Relaxed structures: amorphous SiO2/HfO2 with an oxide layer of 75% Mg and 25% Sm

Each slab has the added oxide between SiO2 below and HfO2 above. Learned potentials melted, quenched and relaxed it. DFT then relaxed only its middle, for up to 12 steps.

A slab (Hf24Mg6O105Si24Sm2), relaxed in r2SCAN:
161
Lattice="10.5 0 0 0 10.5 0 0 0 29" pbc="T T F"
O 5.676 0.878 5.494
O 5.989 3.707 5.626
O 4.788 8.552 5.71
O 7.83 5.786 5.902
O 5.156 6.067 6.257
O -0.001 6.681 6.349
Si 5.198 10.013 6.313
Si 5.959 2.256 6.376
Si 6.423 5.077 6.402
O 2.629 6.923 6.388
Si 4.192 7.309 6.616
O 8.448 8.192 6.75
O 2.158 2.069 6.771
O 1.403 4.589 6.766
Si 8.938 6.659 6.756
O 8.978 0.225 6.984
O 7.445 2.252 6.999
O 3.774 10.405 6.982
Si 1.363 6.176 7.089
O 10.113 2.678 7.292
O 6.44 9.789 7.334
O 4.737 2.256 7.476
Si 1.163 3.161 7.452
Si 8.029 9.513 7.542
Si 3.377 1.341 7.566
Si 8.837 1.728 7.597
O 6.666 4.734 7.996
O 4.245 7.67 8.214
O 8.926 6.031 8.267
O 1.363 6.406 8.717
O 6.693 7.176 8.837
O 1.645 3.34 9.008
Si 7.486 5.762 8.95
O 2.813 1.052 9.063
O 8.643 1.626 9.204
O 8.263 9.516 9.152
Si 5.213 7.354 9.454
O 10.489 8.266 9.93
Si 2.614 2.458 10.026
O 4.742 5.957 10.177
Si 0.876 6.861 10.184
O 3.963 3.37 10.293
O 7.735 5.199 10.393
Si 9.277 9.251 10.355
O 5.213 8.581 10.491
Si 9.074 1.623 10.743
O 10.009 0.205 10.758
O 2.133 7.511 10.926
O 0.087 5.66 10.999
O 9.834 2.999 11.109
Si 4.44 4.676 11.169
Sm 1.798 9.906 11.165
O 2.146 1.827 11.406
O 7.805 1.292 11.649
O 8.636 8.622 11.657
Si 10.06 4.403 11.95
Si 7.223 5.285 11.925
O 3.896 10.352 11.877
O 5.858 4.429 11.966
Si 4.907 9.127 12.015
O 3.288 4.982 12.251
O 6.929 6.825 12.321
Mg 2.968 6.925 12.543
O 6.468 9.608 12.583
O 8.558 4.696 12.67
Si 7.529 8.268 12.768
Mg 3.702 1.567 12.871
Si 6.971 0.899 13.019
O 4.423 8.013 13
O 5.595 1.623 13.061
O 1.227 9.198 13.06
O 0.475 4.126 13.222
O 1.952 6.621 14.138
O 8.006 0.851 14.219
O 8.035 8.247 14.235
O 2.558 2.35 14.302
Hf 2.36 4.599 14.265
Hf 1.438 8.544 14.875
O 4.196 4.804 15.067
Sm 9.465 3.519 15.163
O 0.185 1.51 15.413
O 7.002 3.48 15.415
O 2.405 10.394 15.373
Si 1.81 1.463 15.468
O 9.632 5.788 15.531
O 10.185 8.861 15.611
Mg 9.108 0.115 15.714
O 1.236 4.287 15.827
O 5.574 0.982 15.981
Hf 8.587 7.394 15.962
O 6.822 6.496 16.159
Si 6.622 2.126 16.296
Hf 5.669 4.928 16.295
Mg 3.978 0.101 16.729
O 1.755 7.232 16.69
O 8.129 1.665 16.89
O 2.385 1.939 16.958
O 4.8 8.637 16.959
O 8.018 9.143 17.09
Hf 0.499 5.624 17.174
O 5.792 3.038 17.502
O 9.729 3.844 17.588
O 4.429 5.813 17.715
Hf 3.337 7.661 17.818
O 9.564 6.949 17.95
O 2.651 9.604 18.022
Hf 6.426 8.886 18.18
O 10.179 0.365 18.414
O 1.826 4.988 18.505
O 6.052 0.199 18.623
Hf 9.27 2.218 18.589
Hf 2.434 3.115 18.622
Mg 9.473 8.961 18.666
O 6.87 5.691 18.991
Hf 5.556 1.972 19.229
Hf 1.559 0.004 19.319
O 3.551 1.367 19.251
O 0.76 2.429 19.528
Mg 8.584 6.353 19.549
O 7.553 2.6 19.648
O 4.244 3.716 19.622
Hf 5.128 5.705 19.619
O 4.282 7.647 19.617
O 7.688 8.254 19.647
O 0.655 8.761 19.706
O 2.294 4.559 21.301
O 5.791 4.563 21.301
O 9.285 4.564 21.301
O 2.293 9.81 21.302
O 5.793 9.813 21.302
O 9.285 9.815 21.303
O 2.297 2.034 21.493
O 5.798 2.036 21.498
O 9.297 2.038 21.499
O 2.298 7.284 21.494
O 5.798 7.287 21.499
O 9.296 7.288 21.499
Hf 0.547 3.15 21.785
Hf 4.047 3.151 21.785
Hf 7.546 3.154 21.788
Hf 0.548 8.4 21.786
Hf 4.048 8.401 21.787
Hf 7.546 8.404 21.79
Hf 2.297 0.565 22.885
Hf 5.797 0.566 22.888
Hf 9.296 0.568 22.888
Hf 2.298 5.814 22.884
Hf 5.798 5.814 22.887
Hf 9.296 5.817 22.887
O 0.55 1.712 23.312
O 4.045 1.713 23.312
O 7.548 1.716 23.314
O 0.544 4.521 23.253
O 4.047 4.52 23.257
O 7.542 4.524 23.26
O 0.55 6.962 23.311
O 4.047 6.962 23.313
O 7.549 6.965 23.314
O 0.544 9.771 23.255
O 4.048 9.771 23.258
O 7.543 9.774 23.262

A slab (Hf24Mg6O105Si24Sm2), relaxed in r2SCAN:
161
Lattice="10.5 0 0 0 10.5 0 0 0 28" pbc="T T F"
O 1.223 1.496 5.218
O 0.797 4.043 5.211
O 8.543 4.627 5.187
O 10.306 6.548 5.209
O 5.775 4.204 5.448
O 3.434 2.932 5.503
O 0.224 9.252 5.547
Si 10.056 5 5.692
Si 1.808 2.898 5.827
Si 1.114 0.074 6
Si 7.151 4.893 6.011
O 6.842 6.506 6.043
O 2.092 7.518 6.039
Si 0.482 7.724 6.091
O 2.669 10.062 6.053
O 4.549 8.046 6.349
Si 4.738 3.371 6.405
Si 3.081 8.616 6.687
Si 5.918 7.465 6.98
O 5.706 2.26 7.176
O 10.038 4.964 7.323
O 0.391 0.531 7.368
O 1.788 3.089 7.465
O 7.397 4.171 7.458
O 6.677 8.809 7.462
O 8.363 1.619 7.553
O 4.088 4.281 7.602
O 0.072 7.45 7.667
Si 7.131 2.637 7.942
Si 9.507 0.617 8.175
Si 2.647 4.184 8.337
O 1.87 5.605 8.327
Si 0.286 5.98 8.347
O 5.611 6.534 8.273
O 2.691 8.867 8.252
O 8.942 9.605 8.28
Si 7.537 9.067 8.808
O 6.833 2.885 9.534
O 6.742 10.308 9.508
O 9.845 1.182 9.685
O 10.109 5.662 9.748
Si 3.363 8.995 9.717
Si 5.806 6.951 9.821
O 7.34 7.767 9.779
O 2.837 3.621 9.854
O 4.143 10.398 9.914
O 4.449 7.834 10.038
Si 5.599 10.467 10.645
O 2.159 8.917 10.798
O 6.141 5.924 10.957
Si 6.794 2.647 11.14
Si 0.314 5.397 11.169
Si 9.361 1.119 11.261
O 5.762 1.419 11.345
O 1.551 6.421 11.275
Si 2.602 3.469 11.439
O 8.325 2.392 11.556
Mg 7.894 6.434 11.564
O 8.62 10.272 11.584
O 1.067 4.032 11.702
O 5.729 9.405 11.84
Si 1.85 7.856 11.955
O 2.747 1.99 12.079
O 9.584 5.526 12.155
O 3.666 4.364 12.303
O 0.009 1.431 12.385
O 6.249 3.646 12.357
O 0.468 8.204 12.71
O 8.167 7.868 12.838
O 3.174 7.67 12.89
Mg 7.401 9.675 12.877
Si 4.902 3.871 13.258
Mg 4.618 9.223 13.409
Si 9.586 7.875 13.545
Si 3.107 1.533 13.623
Mg 0.228 4.983 13.774
O 4.525 2.39 13.939
O 3.24 10.461 13.899
Hf 10.367 1.773 14.301
O 6.202 10.207 14.425
O 5.003 4.91 14.515
O 9.804 6.539 14.452
Hf 3.506 6.669 14.637
O 8.641 0.885 14.709
O 1.9 1.919 14.652
O 9.825 3.583 14.699
O 9.709 9.024 14.72
O 2.006 5.19 14.787
Mg 6.797 1.56 14.938
O 4.859 8.095 15.111
O 2.175 7.947 15.42
Mg 0.339 7.56 15.64
O 6.891 3.128 16.197
Sm 2.135 10.042 16.185
Hf 5.749 9.499 16.291
Hf 8.951 10.045 16.345
O 0.142 0.818 16.38
Sm 9.038 4.573 16.596
O 4.168 0.306 16.715
O 7.125 0.554 16.711
Hf 2.073 4.697 16.745
O 7.064 5.744 16.727
O 3.841 5.958 16.661
Hf 5.474 4.439 16.836
O 0.42 6.021 16.824
O 7.603 8.535 16.811
O 3.582 3.325 16.992
O 10.354 8.728 17.211
O 0.727 3.398 17.279
O 5.375 8.303 17.99
Hf 3.985 1.7 18.212
Hf 0.12 1.785 18.223
Hf 7.217 1.896 18.211
O 8.892 3.021 18.216
Hf 7.146 7.079 18.167
O 2.263 8.4 18.175
Hf 3.791 7.167 18.318
O 5.599 3.114 18.409
Hf 0.494 7.265 18.366
O 9.018 0.479 18.607
O 2.043 0.948 18.563
O 2.11 5.778 18.716
O 5.502 5.808 18.726
O 9.027 6.283 18.66
O 5.593 0.608 18.825
O 0.285 1.782 20.371
O 3.791 1.778 20.366
O 7.296 1.778 20.366
O 0.294 7.034 20.38
O 3.801 7.033 20.372
O 7.295 7.031 20.375
O 0.292 4.508 20.569
O 3.795 4.505 20.557
O 7.295 4.504 20.566
O 0.29 9.753 20.572
O 3.791 9.753 20.565
O 7.295 9.751 20.567
Hf 5.543 0.367 20.849
Hf 2.041 0.37 20.855
Hf 9.041 0.371 20.855
Hf 2.046 5.624 20.856
Hf 5.545 5.622 20.854
Hf 9.042 5.623 20.861
Hf 3.793 3.035 21.948
Hf 0.291 3.035 21.956
Hf 7.292 3.031 21.952
Hf 0.292 8.287 21.965
Hf 3.794 8.284 21.958
Hf 7.293 8.283 21.962
O 2.041 1.743 22.322
O 5.544 1.739 22.318
O 9.039 1.74 22.329
O 2.051 6.992 22.33
O 5.544 6.989 22.331
O 9.042 6.991 22.337
O 2.046 4.184 22.378
O 5.54 4.181 22.378
O 9.04 4.182 22.386
O 2.042 9.435 22.386
O 5.542 9.433 22.382
O 9.04 9.434 22.39

A slab (Hf24Mg6O105Si24Sm2), relaxed in r2SCAN:
161
Lattice="10.5 0 0 0 10.5 0 0 0 28" pbc="T T F"
O 5.078 5.465 5.141
O 4.267 8.167 5.087
O 4.216 2.88 5.216
O 3.462 0.288 5.33
O 9.48 2.924 5.528
O 1.594 2.156 5.61
O 6.843 3.628 5.58
O 1.657 8.867 5.726
Si 5.261 3.991 5.841
Si 5.203 6.975 5.767
Si 3.259 9.254 5.838
Si 3.172 1.799 5.887
O 6.788 7.422 5.869
O 10.28 0.239 5.963
O 8.656 5.58 6.05
O 9.494 8.159 6.099
Si 0.085 1.847 6.159
Si 8.335 3.964 6.154
Si 0.212 9.227 6.45
Si 8.275 7.118 6.531
O 4.516 6.729 7.206
O 3.715 9.208 7.408
O 3.427 1.845 7.498
O 4.916 3.97 7.453
O 8.313 3.641 7.735
O 0.013 2.103 7.76
O 0.502 9.185 8.068
O 8.092 7.309 8.151
Si 3.869 7.798 8.206
Si 4.4 2.756 8.426
Si 9.313 2.744 8.629
O 2.362 7.375 8.634
O 5.733 1.923 8.821
O 8.379 1.532 9.149
O 6.527 10.152 9.139
Si 1.036 8.206 9.234
O 5.023 7.94 9.346
Si 6.884 1.165 9.666
O 3.535 3.184 9.666
Si 8.599 7.129 9.683
O 10.226 7.303 9.672
O 9.866 3.578 9.911
Si 6.213 8.843 9.962
O 7.683 8.272 10.403
O 8.059 5.805 10.489
O 1.478 9.103 10.501
O 1.734 1.249 10.724
Si 2.707 2.571 10.919
O 1.715 3.815 11.123
Si 0.154 4.029 11.25
O 6.895 1.273 11.264
O 5.554 9.184 11.434
Si 1.696 10.336 11.544
O 10.414 5.513 11.772
Si 7.295 5.565 11.926
O 6.007 6.583 12.022
O 3.784 2.351 12.062
O 6.657 4.091 12.102
O 3.028 10.237 12.4
O 10.202 3.016 12.518
Si 5.466 7.998 12.559
Mg 4.791 3.826 12.726
Mg 6.651 10.394 12.678
O 0.584 10.129 12.779
O 3.364 5.086 12.999
O 3.955 7.755 13.045
O 8.529 0.22 13.211
Sm 7.984 2.443 13.17
O 8.2 5.812 13.259
O 9.416 8.199 13.465
Hf 10.333 6.338 13.591
Mg 3.537 1.247 13.691
Si 3.165 6.475 13.715
O 6.371 8.661 13.695
Si 9.74 9.778 13.679
O 1.699 7.243 13.762
O 5.908 1.212 13.885
Mg 2.533 9.091 13.865
Si 0.49 3.095 14.033
O 1.865 2.328 14.198
O 0.855 4.658 14.302
O 4.49 3.069 14.724
Mg 2.812 4.136 14.92
O 9.726 2.673 14.955
Sm 7.523 7.312 15.021
O 3.626 10.156 15.022
Si 5.756 2.15 15.203
O 3.7 6.208 15.202
O 7.173 2.925 15.299
O 9.988 9.942 15.288
O 9.583 6.362 15.473
O 5.339 1.401 16.607
O 5.879 7.532 16.607
Hf 8.874 2.876 16.826
O 7.914 1.016 16.921
O 2.655 4.485 16.899
Hf 3.988 10.141 16.915
O 7.872 4.737 17.027
O 8.411 8.156 17.05
O 2.797 1.224 17.108
O 5.173 4.552 17.112
O 3.14 8.227 17.07
Hf 4.283 6.326 17.172
Hf 9.336 10.093 17.189
Hf 9.355 6.091 17.419
Mg 3.975 2.931 17.502
O 10.302 1.489 17.615
O 10.316 4.244 17.628
O 0.506 9.606 18.193
O 5.618 9.822 18.223
O 0.551 6.629 18.293
Hf 6.799 8.084 18.443
Hf 6.642 1.131 18.531
Hf 1.574 4.718 18.479
Hf 1.505 1.044 18.553
Hf 6.53 4.532 18.577
Hf 1.843 8.157 18.572
O 5.603 6.433 18.83
O 5.459 2.741 18.876
O 8.017 2.844 18.864
O 2.946 6.317 18.945
O 2.449 2.895 19.03
O 8.148 6.425 19.032
O 8.103 9.909 18.994
O 2.885 9.954 19.02
O 1.657 1.133 20.654
O 6.907 1.13 20.655
O 1.657 4.631 20.656
O 6.905 4.633 20.656
O 1.657 8.133 20.654
O 6.908 8.128 20.654
O 4.185 1.133 20.855
O 9.437 1.129 20.854
O 4.185 4.635 20.855
O 9.435 4.627 20.855
O 4.186 8.133 20.853
O 9.436 8.13 20.852
Hf 3.075 2.883 21.139
Hf 8.324 2.878 21.14
Hf 3.074 6.384 21.139
Hf 8.325 6.379 21.139
Hf 3.075 9.882 21.139
Hf 8.325 9.881 21.139
Hf 0.413 1.128 22.242
Hf 5.66 1.131 22.242
Hf 0.411 4.627 22.242
Hf 5.66 4.632 22.243
Hf 0.41 8.128 22.241
Hf 5.662 8.131 22.241
O 1.708 2.88 22.612
O 6.955 2.88 22.611
O 1.709 6.382 22.613
O 6.959 6.383 22.614
O 1.708 9.88 22.612
O 6.957 9.883 22.611
O 4.515 2.884 22.667
O 9.767 2.878 22.667
O 4.517 6.385 22.666
O 9.768 6.379 22.664
O 4.517 9.881 22.666
O 9.767 9.879 22.666

A slab (Hf24Mg6O105Si24Sm2), relaxed in r2SCAN:
161
Lattice="10.5 0 0 0 10.5 0 0 0 28" pbc="T T F"
O 6.141 0.869 5.02
O 4.824 8.987 5.141
O 6.362 3.542 5.247
O 5.346 5.989 5.199
O 8.602 1.873 5.307
O 3.577 0.885 5.641
Si 7.016 2.098 5.647
Si 4.957 0.007 5.748
O 0.947 1.643 5.781
O 10.083 3.88 5.77
O 9.335 6.486 5.831
Si 5.143 7.518 5.808
O 1.465 5.712 5.875
Si 9.977 2.309 6.116
Si 5.979 4.816 6.177
Si 10.425 5.354 6.327
O 6.708 7.78 6.289
O 1.809 9.721 6.433
Si 2.174 0.802 6.461
Si 7.979 6.825 6.707
O 3.753 7.246 6.671
O 7.331 5.355 6.896
Si 2.366 6.455 7.025
O 6.782 2.084 7.26
O 5.356 10.391 7.346
O 5.014 4.557 7.457
O 1.222 7.476 7.571
O 9.706 1.882 7.663
Si 1.21 9.049 7.78
O 10.347 5.186 7.942
O 8.545 7.534 8.026
Si 6.513 0.741 8.117
O 2.41 1.189 8.057
O 10.334 9.829 8.056
O 7.905 10.429 8.136
O 2.702 5.34 8.152
Si 9.359 0.531 8.497
Si 4.13 4.897 8.774
O 2.071 9.252 9.167
O 4.96 6.143 9.448
Si 2.404 0.376 9.498
Si 10.171 4.987 9.575
Si 8.709 7.49 9.633
O 6.084 0.839 9.668
O 5.431 8.712 9.924
O 9.32 1.102 9.989
O 3.681 3.918 9.951
O 10.12 6.645 9.955
O 1.07 4.349 10.052
O 7.338 6.924 10.234
O 9.181 8.876 10.33
O 3.736 0.3 10.356
O 1.287 0.844 10.5
O 9.009 4.421 10.489
Si 5.727 7.163 10.45
Si 5.256 10.217 10.52
Mg 1.333 7.579 10.563
Si 2.445 4.646 10.831
O 2.591 6.246 11.068
Si 10.37 1.201 11.222
O 0.021 2.57 11.95
O 5.391 7.047 12.024
Si 9.455 9.024 11.965
O 5.47 10.196 12.103
O 0.493 8.32 12.194
O 9.842 0.067 12.256
O 2.609 4.004 12.268
Mg 9.371 3.979 12.427
O 8.243 8.421 12.733
Mg 6.378 8.583 13.015
Mg 3.928 0.39 13.162
Mg 1.443 2.989 13.406
O 2.047 1.168 13.549
Sm 3.939 5.507 13.51
Hf 1.263 8.363 14.107
O 10.25 3.579 14.241
O 3.104 9.439 14.249
O 2.647 7.024 14.552
O 5.795 9.46 14.723
O 4.275 1.413 14.783
O 2.909 3.746 14.782
O 5.438 3.906 14.791
O 10.137 7.468 14.764
O 8.48 5.284 14.937
O 5.305 6.724 14.951
Si 4.22 2.958 15.274
O 0.773 9.899 15.346
Hf 2.232 0.815 15.44
Hf 4.253 8.279 15.53
O 8.325 9.568 15.519
Si 9.338 6.439 15.682
Si 6.81 9.735 15.979
Hf 9.874 3.498 16.138
Sm 6.581 5.241 16.185
O 1.173 2.243 16.471
O 10.475 5.565 16.503
O 6.604 0.714 16.673
O 9.374 1.413 16.797
O 8.252 7 16.795
Hf 9.795 9.898 16.809
O 4.105 2.56 16.89
O 3.332 10.072 16.901
O 7.93 3.497 17.06
O 6.167 8.689 17.079
O 3.542 7.561 17.281
Mg 4.824 0.765 17.447
O 0.581 8.019 17.373
O 5.162 4.84 18.016
O 0.859 -0.001 18.14
Hf 7.709 1.819 18.082
O 0.077 3.934 18.212
Hf 2.055 8.903 18.178
O 8.446 9.688 18.302
Hf 0.652 2.021 18.529
Hf 0.56 5.875 18.48
Hf 7.686 7.917 18.586
O 2.661 4.814 18.71
Hf 4.093 6.363 18.736
Hf 4.024 3.301 18.766
O 5.744 1.881 18.988
O 2.544 1.927 19.194
O 9.386 6.781 19.189
O 5.926 7.086 19.225
O 9.301 1.737 19.291
O 2.188 7.153 19.281
O 0.628 3.157 20.867
O 4.122 3.159 20.865
O 7.63 3.156 20.863
O 0.627 8.406 20.862
O 4.122 8.409 20.861
O 7.63 8.407 20.859
O 0.631 0.63 21.056
O 4.13 0.634 21.055
O 7.631 0.632 21.057
O 0.632 5.879 21.057
O 4.13 5.883 21.056
O 7.632 5.881 21.051
Hf 5.881 1.749 21.348
Hf 9.382 1.748 21.349
Hf 2.38 1.751 21.349
Hf 2.38 7 21.348
Hf 5.882 6.998 21.343
Hf 9.382 6.998 21.344
Hf 4.13 4.416 22.448
Hf 7.632 4.415 22.444
Hf 0.63 9.662 22.446
Hf 4.129 9.665 22.446
Hf 7.631 9.661 22.444
Hf 0.631 4.413 22.45
O 2.379 3.123 22.821
O 5.879 3.124 22.816
O 9.381 3.121 22.819
O 2.378 8.373 22.817
O 5.88 8.372 22.811
O 9.38 8.37 22.814
O 2.381 0.315 22.875
O 5.88 0.313 22.874
O 9.381 0.311 22.876
O 2.383 5.566 22.878
O 5.883 5.564 22.871
O 9.379 5.564 22.873

A slab (Hf24Mg6O105Si24Sm2), relaxed in r2SCAN:
161
Lattice="10.5 0 0 0 10.5 0 0 0 28" pbc="T T F"
O 1.266 4.502 5.023
O 0.423 7.21 5.131
O 9.204 5.132 5.2
O 2.024 1.841 5.348
O 6.231 4.824 5.388
O 1.295 9.807 5.416
O 7.524 7.031 5.457
O 6.347 9.361 5.538
Si 0.225 5.643 5.588
O 9.134 9.117 5.571
O 3.734 3.728 5.732
Si 7.704 5.474 5.794
Si 2.143 3.384 5.852
Si 0.193 8.676 5.856
O 3.873 10.435 5.94
Si 7.675 8.526 6.018
Si 2.305 0.413 6.082
Si 4.957 4.532 6.416
Si 5.14 9.681 6.613
O 4.251 5.845 7.055
O 0.579 5.734 7.181
O 7.866 5.01 7.343
O 1.551 3.405 7.394
O 4.654 8.32 7.352
O 0.396 8.59 7.448
O 5.615 3.677 7.633
O 7.579 8.41 7.644
O 2.048 0.667 7.665
O 5.914 10.472 7.815
O 7.849 2.363 8.082
Si 4.088 7.032 8.142
Si 7.139 3.821 8.162
Si 1.022 4.642 8.306
O 2.556 7.418 8.492
Si 7.001 9.549 8.638
Si 1.189 8.236 8.796
O 10.412 1.301 8.873
Si 1.384 0.643 9.137
O 8.174 0.025 9.181
Si 8.813 1.515 9.16
O 10.215 4.667 9.301
O 2.211 4.883 9.401
O 4.823 6.541 9.475
O 0.052 7.341 9.539
O 1.357 9.585 9.63
O 7.054 4.309 9.693
O 6.311 8.831 9.913
O 2.317 1.296 10.294
Si 10.092 5.999 10.262
O 8.817 2.286 10.557
O 8.637 6.037 10.931
O 4.386 10.282 10.895
Si 2.073 4.942 11.027
Si 7.395 4.975 11.104
Si 4.744 6.398 11.071
Si 5.506 9.19 11.29
O 0.766 5.887 11.417
Si 3.192 0.68 11.561
O 3.438 5.593 11.581
O 6.093 5.756 11.637
O 1.708 3.56 11.72
O 4.624 7.846 11.789
Si 8.56 2.501 12.157
O 7.75 3.92 12.251
O 4.024 1.841 12.403
O 6.5 9.487 12.47
O 7.776 1.259 12.686
O 2.355 10.433 12.685
O 9.978 2.799 12.895
Mg 8.325 9.95 13.015
Si 0.925 3.406 13.171
O 9.641 8.727 13.415
Sm 0.313 7.019 13.772
Si 3.502 2.316 13.893
O 1.883 2.404 13.988
O 1.042 4.782 13.995
Mg 4.076 7.548 13.994
O 2.187 8.023 14.092
O 4.189 3.698 14.249
Sm 5.956 0.409 14.275
O 4.462 9.269 14.629
Hf 2.496 9.915 14.678
O 3.838 1.19 15.005
O 7.925 10.29 15.046
Mg 2.722 4.723 15.089
O 6.968 2.342 15.238
O 4.11 6.114 15.245
O 0.728 0.166 15.332
Mg 9.685 9.371 15.353
Mg 5.778 3.879 15.465
O 10.408 7.479 15.922
Hf 7.861 1.3 16.623
O 9.597 2.39 16.788
O 5.013 2.925 16.934
O 2.234 4.967 16.964
O 6.073 5.198 17.009
O 2.6 10.174 16.972
O 5.949 0.257 17.096
O 2.324 2.27 17.077
O 9.415 10.313 17.129
Hf 0.641 1.115 17.208
Hf 4.192 6.24 17.238
O 9.404 5.264 17.269
Hf 4.068 1.239 17.445
Hf 0.673 6.364 17.442
Mg 7.659 6.18 17.639
O 2.54 7.417 17.569
O 5.148 7.791 17.853
O 7.771 8.039 18.142
O 7.52 2.599 18.271
Hf 9.321 3.703 18.537
Hf 2.307 3.646 18.648
Hf 5.837 3.752 18.614
Hf 2.308 9.064 18.628
Hf 6.067 9.332 18.584
O 0.411 7.888 18.73
Hf 9.309 9.131 18.708
O 0.553 2.588 18.828
O 4.116 5.088 18.992
O 0.748 10.406 18.995
O 4.048 2.436 19.093
O 0.728 5.103 19.125
O 4.136 10.183 19.064
O 7.593 4.988 19.182
O 7.719 10.404 19.195
O 2.397 3.924 20.761
O 5.9 3.916 20.764
O 9.396 3.919 20.761
O 2.392 9.17 20.76
O 5.898 9.167 20.766
O 9.388 9.17 20.764
O 2.395 6.446 20.946
O 2.397 1.194 20.962
O 5.897 1.191 20.969
O 9.395 1.195 20.965
O 5.894 6.44 20.954
O 9.392 6.444 20.951
Hf 0.644 0.08 21.25
Hf 0.643 5.329 21.239
Hf 4.142 5.327 21.244
Hf 7.644 5.325 21.244
Hf 4.145 0.08 21.256
Hf 7.646 0.077 21.257
Hf 2.397 2.666 22.346
Hf 9.398 2.665 22.349
Hf 2.393 7.91 22.34
Hf 5.895 7.908 22.344
Hf 9.393 7.909 22.343
Hf 5.898 2.662 22.351
O 0.646 3.955 22.712
O 4.144 3.953 22.716
O 7.649 3.953 22.719
O 0.64 9.199 22.715
O 4.139 9.198 22.718
O 7.642 9.197 22.724
O 0.648 1.514 22.777
O 4.146 1.514 22.783
O 7.648 1.512 22.785
O 0.644 6.759 22.766
O 4.141 6.758 22.77
O 7.643 6.756 22.771

A slab (Hf24Mg6O105Si24Sm2), relaxed in r2SCAN:
161
Lattice="10.5 0 0 0 10.5 0 0 0 28" pbc="T T F"
O 4.432 2.27 5.153
O 1.666 3.479 5.27
O 6.175 0.134 5.439
O 9.395 3.806 5.498
O 7.003 2.709 5.571
O 8.606 9.774 5.822
Si 5.783 1.675 5.88
Si 3.135 2.977 5.886
O 7.207 5.324 6.113
O 6.801 7.912 6.095
O 0.163 8.031 6.145
Si 0.353 3.848 6.222
Si 7.929 3.869 6.224
Si 7.053 9.508 6.265
O 0.58 0.2 6.379
O 3.737 4.37 6.451
O 2.503 6.864 6.598
Si 10.016 9.482 6.562
O 0.433 5.36 6.838
O 2.725 1.775 6.892
Si 6.63 6.561 7
Si 0.928 6.899 7.051
Si 3.577 5.791 7.197
O 5.041 6.431 7.289
Si 1.262 1.297 7.382
O 0.365 2.667 7.368
O 5.627 1.62 7.515
O 8.175 3.65 7.811
O 6.676 9.743 7.838
O 9.646 9.429 8.13
O 7.392 6.573 8.445
Si 6.426 0.661 8.573
O 2.892 5.455 8.629
O 0.65 7.372 8.607
O 1.536 0.612 8.81
O 7.923 1.244 8.835
Si 8.227 2.778 9.135
Si 10.243 8.513 9.322
O 5.623 0.463 9.933
O 9.63 2.837 9.925
Si 8.178 6.529 9.87
O 7.043 3.265 10.137
O 9.309 5.373 10.055
O 8.958 7.931 10.107
Si 3.14 5.513 10.24
Si 1.639 0.059 10.312
O 0.566 9.351 10.426
O 4.639 6.13 10.475
O 3.138 9.99 10.49
O 3.093 4.021 10.764
Si 9.772 4.078 10.957
Si 4.44 0.31 11.065
O 7.125 6.46 11.079
O 2.162 6.439 11.186
O 1.191 1.174 11.457
O 3.917 1.708 11.574
Si 5.716 5.901 11.641
Si 7.045 3.31 11.766
O 0.553 3.986 11.872
O 8.546 3.946 12.102
O 5.89 4.369 12.137
O 5.161 9.827 12.141
Hf 2.569 3.034 12.369
O 6.844 1.954 12.574
Sm 7.362 10.119 12.724
Si 1.811 6.303 12.792
Si 0.707 0.742 13.025
O 5.358 6.69 12.993
O 9.608 0.525 13.161
O 0.254 6.413 13.179
Mg 4.381 8.36 13.153
O 2.483 4.925 13.445
O 1.853 10.181 13.403
Mg 9.722 4.696 13.644
O 2.584 7.494 13.673
O 1.116 2.13 13.86
O 3.684 2.415 14.043
O 6.815 8.512 14.18
Mg 5.625 2.103 14.357
O 8.362 5.991 14.422
O 6.914 0.561 14.684
Mg 8.695 1.505 14.707
Hf 6.582 6.571 14.738
Mg 10.016 7.047 14.928
O 9.225 3.306 14.977
O 0.207 9.146 15.009
O 4.307 9.158 14.958
O 5.952 3.896 15.122
Hf 2.286 9.134 15.105
Mg 2.46 5.76 15.445
Hf 2.371 2.228 15.531
O 0.471 5.358 15.762
O 4.538 5.973 15.793
Hf 6.002 9.587 15.946
Si 4.897 4.399 16.201
O 2.253 0.402 16.264
O 9.065 0.468 16.324
O 3.339 3.862 16.335
O 9.078 8.088 16.343
Si 9.822 9.531 16.296
O 6.587 7.476 16.521
O 2.07 7.625 16.51
O 5.128 0.902 16.57
Hf 9.871 3.959 16.647
O 0.854 2.582 16.955
O 8.574 5.484 17.564
O 5.618 4.533 17.683
O 5 9.101 17.742
O 0.207 9.641 17.655
O 8.271 2.973 17.789
O 7.602 9.557 17.945
Sm 4.706 6.907 17.959
Hf 8.179 7.627 18.096
Hf 1.299 0.834 18.305
Hf 4.535 0.39 18.432
Hf 8.169 0.917 18.37
Hf 1.41 8.041 18.423
O 2.553 9.678 18.634
Hf 7.355 4.514 18.702
O 3.003 1.689 18.901
O 6.331 1.44 19.001
O 9.984 1.401 19.033
O 6.663 6.619 19.027
O 2.8 6.824 19.029
O 9.996 7.351 18.955
O 1.178 0.24 20.616
O 4.679 0.244 20.616
O 8.186 0.24 20.617
O 1.177 5.49 20.617
O 4.676 5.493 20.616
O 8.186 5.492 20.617
O 1.177 2.768 20.813
O 4.674 2.771 20.809
O 8.175 2.769 20.814
O 1.174 8.018 20.816
O 4.674 8.02 20.813
O 8.171 8.018 20.815
Hf 2.925 1.657 21.1
Hf 6.424 1.659 21.101
Hf 9.926 1.655 21.1
Hf 2.923 6.908 21.102
Hf 6.422 6.907 21.103
Hf 9.923 6.905 21.103
Hf 1.177 4.242 22.202
Hf 4.675 4.243 22.2
Hf 8.178 4.242 22.201
Hf 1.175 9.493 22.202
Hf 4.675 9.493 22.201
Hf 8.175 9.492 22.202
O 2.924 0.288 22.573
O 6.427 0.287 22.571
O 9.927 0.286 22.575
O 2.927 3.096 22.626
O 6.423 3.097 22.626
O 9.927 3.096 22.624
O 2.925 5.538 22.575
O 6.426 5.536 22.572
O 9.927 5.537 22.577
O 2.925 8.348 22.627
O 6.421 8.346 22.629
O 9.922 8.345 22.627
